Relaxed surfaces of MnRhPdGa (P21/m)

Miller indices refer to the conventional cell with roughly a = 4.4 Å, b = 5.8 Å, c = 8.8 Å, beta = 97.8°. A slab's termination, or an adsorbate's site, needn't be the most stable one. Unless it was free, the lattice is the bulk crystal's, which may come from another functional.

A (001) slab (8 Ga, 8 Mn, 8 Pd and 8 Rh atoms), relaxed in RPBE:
32
Lattice="5.8997 0 0 0 8.9901 0 0 0 21.0487" pbc="T T F"
Ga 1.475 2.399 7.224
Mn 4.425 2.408 7.177
Ga 1.475 6.894 7.224
Mn 4.425 6.903 7.177
Pd 0.017 0.166 7.278
Pd 2.933 0.166 7.278
Pd 0.017 4.661 7.278
Pd 2.933 4.661 7.278
Rh 2.957 2.589 9.401
Rh 5.893 2.589 9.401
Rh 2.957 7.084 9.401
Rh 5.893 7.084 9.401
Mn 1.475 0.359 9.456
Ga 4.425 0.361 9.485
Mn 1.475 4.854 9.456
Ga 4.425 4.856 9.485
Rh 0.007 0.587 11.648
Rh 2.943 0.587 11.648
Ga 1.475 2.815 11.564
Mn 4.425 2.817 11.592
Rh 0.007 5.082 11.648
Rh 2.943 5.082 11.648
Ga 1.475 7.31 11.564
Mn 4.425 7.312 11.592
Ga 4.425 0.778 13.825
Pd 2.966 3.01 13.771
Pd 5.883 3.01 13.771
Ga 4.425 5.273 13.825
Pd 2.966 7.505 13.771
Pd 5.883 7.505 13.771
Mn 1.475 0.768 13.872
Mn 1.475 5.263 13.872

A (001) slab with O added as an adsorbate (16 Ga, 16 Mn, 1 O, 16 Pd and 16 Rh atoms, net moment 0.7 μB), relaxed in RPBE with the first 32 atoms held:
65
Lattice="5.8997 8.9901 0 -5.8997 8.9901 0 0 0 21.0487" pbc="T T F"
Mn -1.475 2.408 5.927
Mn -1.475 6.903 5.927
Mn 4.425 6.903 5.927
Mn -1.475 11.398 5.927
Pd 0.017 0.166 6.028
Ga 1.475 2.399 5.974
Pd -2.966 4.661 6.028
Pd 0.017 4.661 6.028
Pd 2.933 4.661 6.028
Ga -4.425 6.894 5.974
Ga 1.475 6.894 5.974
Pd -2.966 9.156 6.028
Pd 0.017 9.156 6.028
Pd 2.933 9.156 6.028
Ga 1.475 11.389 5.974
Pd 0.017 13.652 6.028
Rh -0.007 2.589 8.151
Ga -1.475 4.856 8.235
Mn 1.475 4.854 8.206
Rh -2.943 7.084 8.151
Rh -0.007 7.084 8.151
Rh 2.957 7.084 8.151
Mn -4.425 9.349 8.206
Mn 1.475 9.349 8.206
Ga -1.475 9.351 8.235
Ga 4.425 9.351 8.235
Rh -2.943 11.579 8.151
Rh -0.007 11.579 8.151
Rh 2.957 11.579 8.151
Ga -1.475 13.846 8.235
Mn 1.475 13.845 8.206
Rh -0.007 16.074 8.151
Mn -1.469 2.807 10.344
Ga 1.475 2.809 10.296
Ga -4.425 7.304 10.318
Mn -1.478 7.301 10.331
Ga 1.475 7.284 10.305
Mn 4.427 7.301 10.331
Mn -1.481 11.797 10.344
Ga 1.475 11.798 10.299
Rh 0.024 0.578 10.422
Rh 0.003 5.049 10.397
Rh 2.947 5.049 10.397
Rh -2.963 5.07 10.401
Rh -2.974 9.568 10.422
Rh 0.017 9.562 10.384
Rh 2.933 9.562 10.384
Rh 0.014 14.06 10.401
Pd 0.006 2.952 12.526
Pd -2.928 7.403 12.512
Pd -0.01 7.418 12.505
Pd 2.96 7.418 12.505
Ga -1.446 9.655 12.525
Ga 4.396 9.655 12.525
Pd -2.956 11.942 12.526
Pd -0.005 11.906 12.501
Pd 2.955 11.906 12.501
Pd -0.022 16.393 12.512
Ga -1.468 5.173 12.559
Mn 1.475 5.205 12.633
Mn 1.475 9.664 12.633
Ga -1.482 14.163 12.559
Mn 1.475 14.165 12.641
Mn -4.425 9.596 12.728
O -4.424 10.873 13.917

A (001) slab with O added as an adsorbate (16 Ga, 16 Mn, 1 O, 16 Pd and 16 Rh atoms, net moment 1.2 μB), relaxed in RPBE with the first 32 atoms held:
65
Lattice="5.8997 8.9901 0 -5.8997 8.9901 0 0 0 21.0487" pbc="T T F"
Mn -1.475 2.408 5.927
Mn -1.475 6.903 5.927
Mn 4.425 6.903 5.927
Mn -1.475 11.398 5.927
Pd 0.017 0.166 6.028
Ga 1.475 2.399 5.974
Pd -2.966 4.661 6.028
Pd 0.017 4.661 6.028
Pd 2.933 4.661 6.028
Ga -4.425 6.894 5.974
Ga 1.475 6.894 5.974
Pd -2.966 9.156 6.028
Pd 0.017 9.156 6.028
Pd 2.933 9.156 6.028
Ga 1.475 11.389 5.974
Pd 0.017 13.652 6.028
Rh -0.007 2.589 8.151
Ga -1.475 4.856 8.235
Mn 1.475 4.854 8.206
Rh -2.943 7.084 8.151
Rh -0.007 7.084 8.151
Rh 2.957 7.084 8.151
Mn -4.425 9.349 8.206
Mn 1.475 9.349 8.206
Ga -1.475 9.351 8.235
Ga 4.425 9.351 8.235
Rh -2.943 11.579 8.151
Rh -0.007 11.579 8.151
Rh 2.957 11.579 8.151
Ga -1.475 13.846 8.235
Mn 1.475 13.845 8.206
Rh -0.007 16.074 8.151
Mn -1.474 2.8 10.335
Ga 1.475 2.795 10.311
Ga -4.425 7.29 10.31
Ga 1.475 7.289 10.298
Mn -1.476 11.79 10.335
Ga 1.475 11.798 10.309
Rh 0.02 0.557 10.416
Rh -2.956 5.076 10.397
Rh 0.008 5.065 10.393
Rh 2.942 5.065 10.393
Mn -1.483 7.299 10.352
Mn 4.433 7.299 10.352
Rh -2.97 9.547 10.416
Rh 0.014 9.558 10.386
Rh 2.936 9.558 10.386
Rh 0.006 14.066 10.397
Pd -0.012 2.975 12.509
Pd 0.007 7.475 12.502
Pd 2.943 7.475 12.502
Ga -1.446 9.749 12.537
Ga 4.396 9.749 12.537
Pd -2.937 11.965 12.509
Pd -0.015 11.974 12.512
Pd 2.965 11.974 12.512
Ga -1.46 5.238 12.561
Mn 1.475 5.226 12.627
Pd -2.909 7.43 12.551
Mn 1.475 9.736 12.621
Ga -1.49 14.228 12.561
Mn 1.475 14.198 12.622
Pd -0.042 16.421 12.551
Mn -4.425 9.745 12.66
O -4.425 8.523 13.883

A (001) slab with CO added as an adsorbate (1 C, 16 Ga, 16 Mn, 1 O, 16 Pd and 16 Rh atoms, net moment 0.1 μB), relaxed in RPBE with the first 32 atoms held:
66
Lattice="5.8997 8.9901 0 -5.8997 8.9901 0 0 0 21.0487" pbc="T T F"
Mn -1.475 2.408 5.927
Mn -1.475 6.903 5.927
Mn 4.425 6.903 5.927
Mn -1.475 11.398 5.927
Pd 0.017 0.166 6.028
Ga 1.475 2.399 5.974
Pd -2.966 4.661 6.028
Pd 0.017 4.661 6.028
Pd 2.933 4.661 6.028
Ga -4.425 6.894 5.974
Ga 1.475 6.894 5.974
Pd -2.966 9.156 6.028
Pd 0.017 9.156 6.028
Pd 2.933 9.156 6.028
Ga 1.475 11.389 5.974
Pd 0.017 13.652 6.028
Rh -0.007 2.589 8.151
Ga -1.475 4.856 8.235
Mn 1.475 4.854 8.206
Rh -2.943 7.084 8.151
Rh -0.007 7.084 8.151
Rh 2.957 7.084 8.151
Mn -4.425 9.349 8.206
Mn 1.475 9.349 8.206
Ga -1.475 9.351 8.235
Ga 4.425 9.351 8.235
Rh -2.943 11.579 8.151
Rh -0.007 11.579 8.151
Rh 2.957 11.579 8.151
Ga -1.475 13.846 8.235
Mn 1.475 13.845 8.206
Rh -0.007 16.074 8.151
Mn -1.478 2.814 10.334
Ga 1.475 2.811 10.312
Ga -4.425 7.313 10.314
Ga 1.475 7.31 10.299
Mn -1.472 11.805 10.334
Ga 1.475 11.799 10.313
Rh 0.007 0.582 10.398
Rh -2.958 5.088 10.394
Rh 0.009 5.09 10.396
Rh 2.941 5.09 10.396
Mn -1.461 7.313 10.356
Mn 4.411 7.313 10.356
Rh 0.003 9.549 10.403
Rh 2.946 9.549 10.403
Rh -2.957 9.572 10.398
Rh 0.009 14.078 10.394
Pd -0.019 2.984 12.506
Pd -2.91 7.492 12.52
Pd -2.93 11.974 12.506
Pd -0.023 12.01 12.513
Pd 2.973 12.01 12.513
Pd -0.039 16.482 12.52
Mn 1.475 5.198 12.621
Ga -1.474 5.255 12.56
Pd 0.054 7.49 12.644
Pd 2.896 7.49 12.644
Mn -4.425 9.738 12.627
Ga -1.471 9.759 12.569
Mn 1.475 9.815 12.605
Ga 4.421 9.759 12.569
Ga -1.476 14.245 12.56
Mn 1.475 14.253 12.626
C 1.474 7.364 14.196
O 1.475 7.4 15.371

A (001) slab (16 Ga, 16 Mn, 16 Pd and 16 Rh atoms), relaxed in RPBE with the first 32 atoms held:
64
Lattice="5.8997 8.9901 0 -5.8997 8.9901 0 0 0 21.0487" pbc="T T F"
Mn -1.475 2.408 5.927
Mn -1.475 6.903 5.927
Mn 4.425 6.903 5.927
Mn -1.475 11.398 5.927
Pd 0.017 0.166 6.028
Ga 1.475 2.399 5.974
Pd -2.966 4.661 6.028
Pd 0.017 4.661 6.028
Pd 2.933 4.661 6.028
Ga -4.425 6.894 5.974
Ga 1.475 6.894 5.974
Pd -2.966 9.156 6.028
Pd 0.017 9.156 6.028
Pd 2.933 9.156 6.028
Ga 1.475 11.389 5.974
Pd 0.017 13.652 6.028
Rh -0.007 2.589 8.151
Ga -1.475 4.856 8.235
Mn 1.475 4.854 8.206
Rh -2.943 7.084 8.151
Rh -0.007 7.084 8.151
Rh 2.957 7.084 8.151
Mn -4.425 9.349 8.206
Mn 1.475 9.349 8.206
Ga -1.475 9.351 8.235
Ga 4.425 9.351 8.235
Rh -2.943 11.579 8.151
Rh -0.007 11.579 8.151
Rh 2.957 11.579 8.151
Ga -1.475 13.846 8.235
Mn 1.475 13.845 8.206
Rh -0.007 16.074 8.151
Mn -1.475 2.813 10.342
Ga 1.475 2.811 10.313
Ga -4.425 7.306 10.312
Mn -1.474 7.308 10.341
Ga 1.475 7.306 10.31
Mn 4.424 7.308 10.341
Mn -1.475 11.803 10.342
Ga 1.475 11.803 10.312
Rh 0.007 0.582 10.397
Rh -2.956 5.078 10.397
Rh 0.007 5.077 10.396
Rh 2.943 5.078 10.396
Rh -2.957 9.573 10.397
Rh 0.007 9.574 10.397
Rh 2.943 9.573 10.397
Rh 0.007 14.069 10.397
Pd -0.016 3.003 12.519
Pd -2.933 7.498 12.518
Pd -0.016 7.498 12.512
Pd 2.966 7.498 12.513
Pd -2.934 11.993 12.519
Pd -0.016 11.993 12.518
Pd 2.966 11.993 12.518
Pd -0.017 16.488 12.518
Ga -1.474 5.266 12.575
Mn 1.475 5.256 12.623
Mn -4.425 9.752 12.624
Ga -1.474 9.761 12.575
Mn 1.475 9.753 12.624
Ga 4.424 9.761 12.575
Mn 1.475 14.247 12.624
Ga -1.476 14.256 12.575
